Relaxed structures from a DFT study of a free-standing (001) film of 6 cation layers cut from θ (C2/m) Al2O3; indexed on a 11.8 × 2.9 × 5.6 Å cell, 2×1 cell, with 2 HCl taken up on each face per 34 Å² cell

They can include metastable forms, forms that only their symmetry keeps from distorting, and reference structures, such as a clean host or a free molecule. Many lattices were held, and may come from another functional. Learned potentials proposed many of the starting structures, and made any amorphous part.

A film (24 Al, 4 Cl, 4 H and 36 O atoms), relaxed in r2SCAN+rVV10:
68
Lattice="5.8074 0 0 1.4518 5.8857 0 0 0 32.2" pbc="T T F"
Cl 1.447 1.55 7.012
Cl 4.35 1.536 7.008
H 2.898 3.302 7.746
H 5.804 3.304 7.745
O 2.899 3.779 8.586
O 5.803 3.779 8.586
Al 1.447 0.894 9.028
Al 4.351 0.892 9.027
O 1.448 5.861 9.333
O 4.35 5.861 9.333
Al 1.447 4.042 9.681
Al 4.351 4.042 9.681
O 1.448 2.191 10.29
O 4.351 2.191 10.289
O 2.9 4.187 11.018
O 5.803 4.187 11.018
Al 2.9 2.348 11.64
Al 5.804 2.348 11.64
O 2.9 0.516 11.982
O 5.804 0.516 11.982
Al 2.9 5.467 12.274
Al 5.804 5.467 12.274
O 1.449 2.676 12.778
O 4.352 2.676 12.778
O 2.901 5.056 13.975
O 5.805 5.056 13.975
Al 1.45 2.27 14.483
Al 4.353 2.27 14.483
O 2.902 1.331 14.774
O 5.805 1.331 14.774
Al 1.45 5.381 15.109
Al 4.353 5.381 15.109
O 1.451 3.552 15.738
O 4.355 3.552 15.738
O 2.903 5.54 16.462
O 5.807 5.54 16.462
Al 2.904 3.711 17.091
Al 5.808 3.711 17.091
O 2.904 1.876 17.425
O 5.808 1.876 17.425
Al 1.452 0.936 17.716
Al 4.356 0.936 17.716
O 1.453 4.036 18.224
O 4.357 4.036 18.224
O 1.455 0.53 19.422
O 4.358 0.53 19.422
Al 1.455 3.625 19.925
Al 4.358 3.625 19.925
O 2.907 2.69 20.217
O 5.81 2.69 20.217
Al 2.907 0.858 20.56
Al 5.811 0.858 20.56
O 1.456 4.905 21.182
O 4.36 4.904 21.182
O 1.457 1.015 21.91
O 4.361 1.015 21.91
Al 2.909 5.049 22.519
Al 5.813 5.049 22.519
O 2.91 3.23 22.867
O 5.814 3.23 22.867
Al 1.458 2.312 23.173
Al 4.362 2.313 23.173
O 1.458 5.313 23.614
O 4.362 5.313 23.613
H 1.459 5.789 24.454
H 4.361 5.787 24.455
Cl 1.459 1.658 25.19
Cl 4.362 1.667 25.192
